Relaxed structures: P63/mmc Ti2AlN(0001) on Fm-3m KCl(100)

15 cells of Ti2AlN(0001) on 6 of KCl(100), with [11-20] along [011]; the film is strained by +2.8% and −1.1% in the plane and −0.4% along its normal. The learned potential PET-MAD placed the film on the substrate, for up to three pairs of terminations. DFT then relaxed up to 6 Å on each side of the interface, with the rest of the substrate held and the rest of the film rigid, and the same atoms of each slab alone.

The interface (30 Al, 36 Cl, 36 K, 30 N and 60 Ti atoms), relaxed in r2SCAN+rVV10:
192
Lattice="-8.8252 0 0 -4.4126 -13.2377 0 0 0 44.8" pbc="T T F"
Cl -8.828 -13.236 7.141
Cl -4.415 -13.236 7.141
Cl -8.828 -8.823 7.141
Cl -4.415 -8.823 7.141
Cl -8.828 -4.411 7.141
Cl -4.415 -4.411 7.141
K -11.033 -11.03 7.166
K -6.62 -11.03 7.166
K -6.62 -6.617 7.166
K -2.207 -6.617 7.166
K -6.62 -2.204 7.166
K -2.207 -2.204 7.166
K -13.23 -13.233 10.259
K -8.818 -13.233 10.259
Cl -11.029 -11.028 10.259
Cl -6.617 -11.028 10.259
K -8.818 -8.82 10.259
K -4.405 -8.82 10.259
Cl -11.029 -6.616 10.259
Cl -6.617 -6.616 10.259
K -8.818 -4.407 10.259
K -4.405 -4.407 10.259
Cl -6.617 -2.203 10.259
Cl -2.204 -2.203 10.259
K -11.031 -11.031 13.383
K -6.619 -11.031 13.383
Cl -8.825 -8.825 13.383
Cl -4.413 -8.825 13.383
K -6.619 -6.619 13.383
K -2.206 -6.619 13.383
Cl -8.825 -4.413 13.383
Cl -4.413 -4.413 13.383
K -6.619 -2.206 13.383
K -2.206 -2.206 13.383
Cl -4.413 0 13.383
Cl 0 0 13.383
Cl -11.031 -11.031 16.503
Cl -6.619 -11.031 16.503
K -8.825 -8.825 16.503
K -4.413 -8.825 16.503
Cl -6.619 -6.619 16.503
Cl -2.206 -6.619 16.503
K -8.825 -4.413 16.503
K -4.413 -4.413 16.503
Cl -6.619 -2.206 16.503
Cl -2.206 -2.206 16.503
K -4.413 0 16.503
K 0 0 16.503
K -6.631 -6.643 19.51
K -6.63 -2.257 19.549
K -2.215 -2.192 19.546
K -11.04 -11.089 19.552
K -6.63 -11.017 19.561
Cl -8.909 -8.866 19.681
Cl -4.35 -8.865 19.686
K -2.216 -6.64 19.747
Cl -8.907 -4.414 19.674
Cl -4.353 -4.415 19.678
Cl -4.421 -0.024 19.67
Cl -0.011 -0.02 19.671
Cl -6.658 -6.66 22.391
Cl -6.64 -11.182 22.477
Cl -6.637 -2.136 22.46
K -8.629 -8.802 23.021
K -4.675 -8.79 23.018
K -8.624 -4.504 22.984
K -4.675 -4.519 22.98
K -4.393 -0.089 23.034
K -0.024 -0.054 23.032
Cl -2.238 -6.627 23.569
Cl -2.249 -3.091 24.552
Cl -11.078 -10.181 24.655
Ti -2.255 -6.674 26.247
Ti -2.256 -1.349 26.444
Ti -11.08 -12.008 26.456
Ti -8.126 -11.983 26.481
Ti -5.209 -11.982 26.48
Ti -9.553 -9.291 26.486
Ti -6.667 -9.316 26.494
Ti -3.781 -9.291 26.485
Ti -8.139 -6.661 26.459
Ti -5.195 -6.66 26.458
Ti -9.602 -3.988 26.461
Ti -6.668 -3.996 26.472
Ti -3.732 -3.987 26.463
Ti -8.126 -1.344 26.496
Ti -5.208 -1.344 26.495
N -11.08 -8.405 27.513
N -9.62 -5.771 27.526
N -3.715 -5.77 27.525
N -9.613 -11.062 27.553
N -6.667 -11.066 27.591
N -3.722 -11.062 27.554
N -8.126 -8.404 27.605
N -5.208 -8.404 27.606
N -6.667 -5.763 27.566
N -8.145 -3.12 27.589
N -5.19 -3.119 27.588
N -2.255 -3.117 27.592
N -6.667 -0.489 27.61
N -3.726 -0.483 27.602
N -0.783 -0.482 27.601
Ti -12.548 -12.814 28.742
Ti -9.614 -12.814 28.743
Ti -11.081 -10.173 28.722
Ti -8.146 -10.182 28.745
Ti -5.19 -10.182 28.745
Ti -9.631 -7.515 28.701
Ti -6.668 -7.527 28.742
Ti -3.705 -7.515 28.701
Ti -8.143 -4.888 28.727
Ti -5.194 -4.888 28.727
Ti -2.255 -4.902 28.702
Ti -6.669 -2.244 28.748
Ti -3.723 -2.236 28.748
Ti -0.788 -2.236 28.747
Ti -6.668 -12.825 28.752
Al -11.079 -11.918 30.964
Al -8.137 -11.918 30.964
Al -5.196 -11.918 30.964
Al -9.608 -9.271 30.964
Al -6.667 -9.271 30.964
Al -3.725 -9.271 30.964
Al -8.137 -6.623 30.964
Al -5.196 -6.623 30.964
Al -2.254 -6.623 30.964
Al -9.608 -3.976 30.964
Al -6.667 -3.976 30.964
Al -3.725 -3.976 30.964
Al -8.137 -1.328 30.964
Al -5.196 -1.328 30.964
Al -2.254 -1.328 30.964
Ti -12.548 -12.814 33.164
Ti -9.606 -12.814 33.164
Ti -6.665 -12.814 33.164
Ti -11.077 -10.166 33.164
Ti -8.136 -10.166 33.164
Ti -5.194 -10.166 33.164
Ti -9.606 -7.519 33.164
Ti -6.665 -7.519 33.164
Ti -3.723 -7.519 33.164
Ti -8.136 -4.871 33.164
Ti -5.194 -4.871 33.164
Ti -2.252 -4.871 33.164
Ti -6.665 -2.223 33.164
Ti -3.723 -2.223 33.164
Ti -0.781 -2.223 33.164
N -9.606 -11.051 34.314
N -6.664 -11.051 34.314
N -3.723 -11.051 34.314
N -11.077 -8.404 34.314
N -8.135 -8.404 34.314
N -5.193 -8.404 34.314
N -9.606 -5.756 34.314
N -6.664 -5.756 34.314
N -3.723 -5.756 34.314
N -8.135 -3.109 34.314
N -5.193 -3.109 34.314
N -2.252 -3.109 34.314
N -6.664 -0.461 34.314
N -3.722 -0.461 34.314
N -0.781 -0.461 34.314
Ti -11.075 -11.938 35.477
Ti -8.133 -11.938 35.477
Ti -5.191 -11.938 35.477
Ti -9.604 -9.29 35.477
Ti -6.662 -9.29 35.477
Ti -3.721 -9.29 35.477
Ti -8.133 -6.643 35.477
Ti -5.191 -6.643 35.477
Ti -2.25 -6.643 35.477
Ti -9.604 -3.995 35.477
Ti -6.662 -3.995 35.477
Ti -3.721 -3.995 35.477
Ti -8.133 -1.348 35.477
Ti -5.191 -1.348 35.477
Ti -2.25 -1.348 35.477
Al -12.538 -12.842 37.7
Al -9.596 -12.842 37.7
Al -6.654 -12.842 37.7
Al -11.067 -10.195 37.7
Al -8.125 -10.195 37.7
Al -5.184 -10.195 37.7
Al -9.596 -7.547 37.7
Al -6.654 -7.547 37.7
Al -3.713 -7.547 37.7
Al -8.125 -4.9 37.7
Al -5.184 -4.9 37.7
Al -2.242 -4.9 37.7
Al -6.654 -2.252 37.7
Al -3.713 -2.252 37.7
Al -0.771 -2.252 37.7

The strained slab of P63/mmc Ti2AlN(0001) alone (30 Al, 30 N and 60 Ti atoms), relaxed in r2SCAN+rVV10:
120
Lattice="-8.8252 0 0 -4.4126 -13.2377 0 0 0 25.6" pbc="T T F"
Ti -11.084 -11.965 7.173
Ti -8.142 -11.965 7.173
Ti -5.201 -11.965 7.173
Ti -9.613 -9.318 7.173
Ti -6.672 -9.318 7.173
Ti -3.73 -9.318 7.173
Ti -8.142 -6.67 7.173
Ti -5.201 -6.67 7.173
Ti -2.259 -6.67 7.173
Ti -9.613 -4.023 7.173
Ti -6.672 -4.023 7.173
Ti -3.73 -4.023 7.173
Ti -8.142 -1.375 7.173
Ti -5.201 -1.375 7.173
Ti -2.259 -1.375 7.173
N -9.613 -11.079 8.292
N -6.671 -11.079 8.292
N -3.73 -11.079 8.292
N -11.084 -8.431 8.292
N -8.142 -8.431 8.292
N -5.201 -8.431 8.292
N -9.613 -5.784 8.292
N -6.671 -5.784 8.292
N -3.73 -5.784 8.292
N -8.142 -3.136 8.292
N -5.201 -3.136 8.292
N -2.259 -3.136 8.292
N -6.671 -0.489 8.292
N -3.73 -0.489 8.292
N -0.788 -0.489 8.292
Ti -12.556 -12.843 9.446
Ti -9.614 -12.843 9.446
Ti -6.672 -12.843 9.446
Ti -11.085 -10.196 9.446
Ti -8.143 -10.196 9.446
Ti -5.202 -10.196 9.446
Ti -9.614 -7.548 9.446
Ti -6.672 -7.548 9.446
Ti -3.731 -7.548 9.446
Ti -8.143 -4.901 9.446
Ti -5.202 -4.901 9.446
Ti -2.26 -4.901 9.446
Ti -6.672 -2.253 9.446
Ti -3.731 -2.253 9.446
Ti -0.789 -2.253 9.446
Al -11.085 -11.938 11.68
Al -8.143 -11.938 11.68
Al -5.201 -11.938 11.68
Al -9.614 -9.291 11.68
Al -6.672 -9.291 11.68
Al -3.73 -9.291 11.68
Al -8.143 -6.643 11.68
Al -5.201 -6.643 11.68
Al -2.259 -6.643 11.68
Al -9.614 -3.996 11.68
Al -6.672 -3.996 11.68
Al -3.73 -3.996 11.68
Al -8.143 -1.348 11.68
Al -5.201 -1.348 11.68
Al -2.259 -1.348 11.68
Ti -12.553 -12.834 13.88
Ti -9.612 -12.834 13.88
Ti -6.67 -12.834 13.88
Ti -11.083 -10.186 13.88
Ti -8.141 -10.186 13.88
Ti -5.199 -10.186 13.88
Ti -9.612 -7.538 13.88
Ti -6.67 -7.538 13.88
Ti -3.728 -7.538 13.88
Ti -8.141 -4.891 13.88
Ti -5.199 -4.891 13.88
Ti -2.257 -4.891 13.88
Ti -6.67 -2.243 13.88
Ti -3.728 -2.243 13.88
Ti -0.787 -2.243 13.88
N -9.611 -11.071 15.03
N -6.67 -11.071 15.03
N -3.728 -11.071 15.03
N -11.082 -8.424 15.03
N -8.14 -8.424 15.03
N -5.199 -8.424 15.03
N -9.611 -5.776 15.03
N -6.67 -5.776 15.03
N -3.728 -5.776 15.03
N -8.14 -3.129 15.03
N -5.199 -3.129 15.03
N -2.257 -3.129 15.03
N -6.67 -0.481 15.03
N -3.728 -0.481 15.03
N -0.786 -0.481 15.03
Ti -11.08 -11.958 16.193
Ti -8.139 -11.958 16.193
Ti -5.197 -11.958 16.193
Ti -9.61 -9.31 16.193
Ti -6.668 -9.31 16.193
Ti -3.726 -9.31 16.193
Ti -8.139 -6.663 16.193
Ti -5.197 -6.663 16.193
Ti -2.255 -6.663 16.193
Ti -9.61 -4.015 16.193
Ti -6.668 -4.015 16.193
Ti -3.726 -4.015 16.193
Ti -8.139 -1.368 16.193
Ti -5.197 -1.368 16.193
Ti -2.255 -1.368 16.193
Al -12.543 -12.862 18.416
Al -9.601 -12.862 18.416
Al -6.66 -12.862 18.416
Al -11.072 -10.215 18.416
Al -8.131 -10.215 18.416
Al -5.189 -10.215 18.416
Al -9.601 -7.567 18.416
Al -6.66 -7.567 18.416
Al -3.718 -7.567 18.416
Al -8.131 -4.92 18.416
Al -5.189 -4.92 18.416
Al -2.247 -4.92 18.416
Al -6.66 -2.272 18.416
Al -3.718 -2.272 18.416
Al -0.776 -2.272 18.416

The interface (30 Al, 36 Cl, 36 K, 30 N and 60 Ti atoms), relaxed in r2SCAN+rVV10:
192
Lattice="-8.8252 0 0 -4.4126 -13.2377 0 0 0 44.8" pbc="T T F"
Cl -8.828 -13.236 7.268
Cl -4.415 -13.236 7.268
K -11.033 -11.03 7.294
K -6.62 -11.03 7.294
Cl -8.828 -8.823 7.268
Cl -4.415 -8.823 7.268
K -6.62 -6.617 7.294
K -2.207 -6.617 7.294
Cl -8.828 -4.411 7.268
Cl -4.415 -4.411 7.268
K -6.62 -2.204 7.294
K -2.207 -2.204 7.294
K -13.23 -13.233 10.386
K -8.818 -13.233 10.386
Cl -11.029 -11.028 10.386
Cl -6.617 -11.028 10.386
K -8.818 -8.82 10.386
K -4.405 -8.82 10.386
Cl -11.029 -6.616 10.386
Cl -6.617 -6.616 10.386
K -8.818 -4.407 10.386
K -4.405 -4.407 10.386
Cl -6.617 -2.203 10.386
Cl -2.204 -2.203 10.386
K -11.031 -11.031 13.51
K -6.619 -11.031 13.51
Cl -8.825 -8.825 13.51
Cl -4.413 -8.825 13.51
K -6.619 -6.619 13.51
K -2.206 -6.619 13.51
Cl -8.825 -4.413 13.51
Cl -4.413 -4.413 13.51
K -6.619 -2.206 13.51
K -2.206 -2.206 13.51
Cl -4.413 0 13.51
Cl 0 0 13.51
Cl -11.031 -11.031 16.631
Cl -6.619 -11.031 16.631
K -8.825 -8.825 16.631
K -4.413 -8.825 16.631
Cl -6.619 -6.619 16.631
Cl -2.206 -6.619 16.631
K -8.825 -4.413 16.631
K -4.413 -4.413 16.631
Cl -6.619 -2.206 16.631
Cl -2.206 -2.206 16.631
K -4.413 0 16.631
K 0 0 16.631
K -11.018 -11.05 19.683
K -6.606 -11.024 19.686
Cl -8.824 -8.798 19.722
Cl -4.387 -8.799 19.722
K -11.019 -6.664 19.742
K -6.605 -6.608 19.691
K -6.606 -2.226 19.682
K -2.193 -2.173 19.741
Cl -8.827 -0.037 19.717
Cl -4.384 -0.036 19.718
Cl -8.891 -4.419 19.808
Cl -4.321 -4.418 19.806
Cl -6.591 -11.13 22.647
Cl -11.005 -10.95 22.638
Cl -6.593 -2.188 22.64
Cl -6.59 -6.628 22.657
K -13.116 -13.158 22.875
K -8.891 -13.16 22.879
K -8.696 -8.918 22.886
K -4.486 -8.917 22.888
K -8.688 -4.408 22.956
K -4.495 -4.406 22.959
Cl -10.994 -6.82 23.726
Cl -2.163 -2.045 23.712
Al -10.966 -7.084 26.23
Al -2.143 -1.843 26.247
Al -10.965 -12.423 26.349
Al -8.042 -12.359 26.381
Al -5.064 -12.364 26.383
Al -9.479 -9.781 26.375
Al -3.631 -9.78 26.375
Al -6.554 -9.712 26.376
Al -7.989 -7.166 26.399
Al -5.126 -7.179 26.398
Al -9.424 -4.434 26.398
Al -6.554 -4.441 26.362
Al -3.682 -4.428 26.398
Al -7.985 -1.837 26.395
Al -5.127 -1.843 26.393
Ti -9.501 -8.019 28.545
Ti -3.61 -8.021 28.543
Ti -2.143 -5.375 28.52
Ti -9.5 -2.712 28.544
Ti -3.612 -2.713 28.545
Ti -2.143 -0.079 28.536
Ti -10.97 -10.673 28.569
Ti -8.026 -10.662 28.584
Ti -5.086 -10.661 28.583
Ti -6.557 -8.015 28.605
Ti -8.021 -5.375 28.588
Ti -5.091 -5.376 28.585
Ti -6.556 -2.726 28.587
Ti -8.023 -0.076 28.591
Ti -5.089 -0.077 28.591
N -9.496 -11.551 29.746
N -6.556 -11.563 29.744
N -12.442 -11.55 29.747
N -10.969 -8.906 29.735
N -9.504 -6.257 29.726
N -3.609 -6.257 29.725
N -8.037 -3.607 29.747
N -5.076 -3.609 29.745
N -2.144 -3.616 29.724
N -3.611 -0.96 29.735
N -0.677 -0.961 29.734
N -8.039 -8.901 29.752
N -5.074 -8.902 29.751
N -6.556 -6.258 29.758
N -6.556 -0.966 29.752
Ti -10.969 -12.437 30.909
Ti -8.025 -12.44 30.898
Ti -5.088 -12.441 30.898
Ti -9.501 -9.79 30.9
Ti -6.557 -9.791 30.908
Ti -3.613 -9.79 30.9
Ti -10.969 -7.142 30.882
Ti -8.033 -7.143 30.903
Ti -5.08 -7.143 30.902
Ti -9.504 -4.495 30.888
Ti -6.557 -4.495 30.908
Ti -3.609 -4.495 30.887
Ti -5.083 -1.85 30.903
Ti -8.031 -1.849 30.903
Ti -2.144 -1.846 30.885
Al -10.968 -10.705 33.112
Al -8.027 -10.705 33.112
Al -5.085 -10.705 33.112
Al -9.498 -8.058 33.112
Al -6.556 -8.058 33.112
Al -3.614 -8.058 33.112
Al -8.027 -5.41 33.112
Al -5.085 -5.41 33.112
Al -2.143 -5.41 33.112
Al -9.498 -2.763 33.112
Al -6.556 -2.763 33.112
Al -3.614 -2.763 33.112
Al -8.027 -0.115 33.112
Al -5.085 -0.115 33.112
Al -2.143 -0.115 33.112
Ti -10.97 -12.459 35.334
Ti -8.029 -12.459 35.334
Ti -5.087 -12.459 35.334
Ti -9.499 -9.812 35.334
Ti -6.558 -9.812 35.334
Ti -3.616 -9.812 35.334
Ti -10.97 -7.164 35.334
Ti -8.029 -7.164 35.334
Ti -5.087 -7.164 35.334
Ti -9.499 -4.517 35.334
Ti -6.558 -4.517 35.334
Ti -3.616 -4.517 35.334
Ti -8.029 -1.869 35.334
Ti -5.087 -1.869 35.334
Ti -2.145 -1.869 35.334
N -12.441 -11.571 36.473
N -9.5 -11.571 36.473
N -6.558 -11.571 36.473
N -10.971 -8.924 36.473
N -8.029 -8.924 36.473
N -5.087 -8.924 36.473
N -9.5 -6.276 36.473
N -6.558 -6.276 36.473
N -3.616 -6.276 36.473
N -8.029 -3.628 36.473
N -5.087 -3.628 36.473
N -2.146 -3.628 36.473
N -6.558 -0.981 36.473
N -3.616 -0.981 36.473
N -0.675 -0.981 36.473
Ti -10.971 -10.694 37.615
Ti -8.029 -10.694 37.615
Ti -5.088 -10.694 37.615
Ti -9.5 -8.047 37.615
Ti -6.559 -8.047 37.615
Ti -3.617 -8.047 37.615
Ti -8.029 -5.399 37.615
Ti -5.088 -5.399 37.615
Ti -2.146 -5.399 37.615
Ti -9.5 -2.752 37.615
Ti -6.558 -2.752 37.615
Ti -3.617 -2.752 37.615
Ti -8.029 -0.104 37.615
Ti -5.088 -0.104 37.615
Ti -2.146 -0.104 37.615

The strained slab of P63/mmc Ti2AlN(0001) alone (30 Al, 30 N and 60 Ti atoms), relaxed in r2SCAN+rVV10:
120
Lattice="-8.8252 0 0 -4.4126 -13.2377 0 0 0 25.6" pbc="T T F"
Al -10.963 -12.396 7.164
Al -8.021 -12.396 7.164
Al -5.08 -12.396 7.164
Al -9.493 -9.749 7.164
Al -6.551 -9.749 7.164
Al -3.609 -9.749 7.164
Al -10.963 -7.101 7.165
Al -8.022 -7.101 7.164
Al -5.08 -7.101 7.164
Al -9.493 -4.453 7.165
Al -6.551 -4.454 7.164
Al -3.609 -4.454 7.164
Al -8.022 -1.807 7.164
Al -5.08 -1.806 7.165
Al -2.138 -1.806 7.164
Ti -10.966 -10.651 9.373
Ti -8.024 -10.652 9.373
Ti -5.083 -10.652 9.373
Ti -9.495 -8.004 9.373
Ti -6.553 -8.004 9.373
Ti -3.612 -8.004 9.373
Ti -8.024 -5.356 9.373
Ti -5.082 -5.356 9.373
Ti -2.141 -5.356 9.373
Ti -9.495 -2.709 9.373
Ti -6.553 -2.709 9.373
Ti -3.612 -2.709 9.373
Ti -8.024 -0.061 9.373
Ti -5.083 -0.061 9.373
Ti -2.141 -0.061 9.373
N -12.437 -11.539 10.549
N -9.495 -11.539 10.549
N -6.554 -11.539 10.549
N -10.966 -8.891 10.549
N -8.024 -8.891 10.549
N -5.083 -8.891 10.549
N -9.495 -6.244 10.549
N -6.554 -6.244 10.549
N -3.612 -6.244 10.549
N -8.024 -3.596 10.549
N -5.083 -3.596 10.549
N -2.141 -3.596 10.549
N -6.554 -0.948 10.549
N -3.612 -0.949 10.549
N -0.67 -0.948 10.549
Ti -10.966 -12.424 11.705
Ti -8.024 -12.424 11.705
Ti -5.083 -12.424 11.705
Ti -9.495 -9.777 11.705
Ti -6.554 -9.776 11.705
Ti -3.612 -9.777 11.705
Ti -10.966 -7.129 11.705
Ti -8.024 -7.129 11.705
Ti -5.083 -7.129 11.705
Ti -9.495 -4.481 11.705
Ti -6.554 -4.481 11.705
Ti -3.612 -4.481 11.705
Ti -8.024 -1.834 11.705
Ti -5.083 -1.834 11.705
Ti -2.141 -1.834 11.705
Al -10.965 -10.683 13.918
Al -8.023 -10.683 13.918
Al -5.081 -10.683 13.918
Al -9.494 -8.035 13.918
Al -6.552 -8.035 13.918
Al -3.611 -8.035 13.918
Al -8.023 -5.388 13.918
Al -5.081 -5.388 13.918
Al -2.14 -5.388 13.918
Al -9.494 -2.74 13.918
Al -6.552 -2.74 13.918
Al -3.611 -2.74 13.918
Al -8.023 -0.093 13.918
Al -5.081 -0.093 13.918
Al -2.14 -0.093 13.918
Ti -10.967 -12.437 16.14
Ti -8.025 -12.437 16.14
Ti -5.083 -12.437 16.14
Ti -9.496 -9.789 16.14
Ti -6.554 -9.789 16.14
Ti -3.612 -9.789 16.14
Ti -10.967 -7.142 16.14
Ti -8.025 -7.142 16.14
Ti -5.083 -7.142 16.14
Ti -9.496 -4.494 16.14
Ti -6.554 -4.494 16.14
Ti -3.612 -4.494 16.14
Ti -8.025 -1.847 16.14
Ti -5.083 -1.847 16.14
Ti -2.142 -1.847 16.14
N -12.438 -11.549 17.279
N -9.496 -11.549 17.279
N -6.554 -11.549 17.279
N -10.967 -8.901 17.279
N -8.025 -8.901 17.279
N -5.084 -8.901 17.279
N -9.496 -6.253 17.279
N -6.554 -6.253 17.279
N -3.613 -6.253 17.279
N -8.025 -3.606 17.279
N -5.084 -3.606 17.279
N -2.142 -3.606 17.279
N -6.554 -0.958 17.279
N -3.613 -0.958 17.279
N -0.671 -0.958 17.279
Ti -10.967 -10.672 18.421
Ti -8.026 -10.672 18.421
Ti -5.084 -10.672 18.421
Ti -9.497 -8.024 18.421
Ti -6.555 -8.024 18.421
Ti -3.613 -8.024 18.421
Ti -8.026 -5.377 18.421
Ti -5.084 -5.377 18.421
Ti -2.142 -5.377 18.421
Ti -9.497 -2.729 18.421
Ti -6.555 -2.729 18.421
Ti -3.613 -2.729 18.421
Ti -8.026 -0.082 18.421
Ti -5.084 -0.082 18.421
Ti -2.142 -0.082 18.421
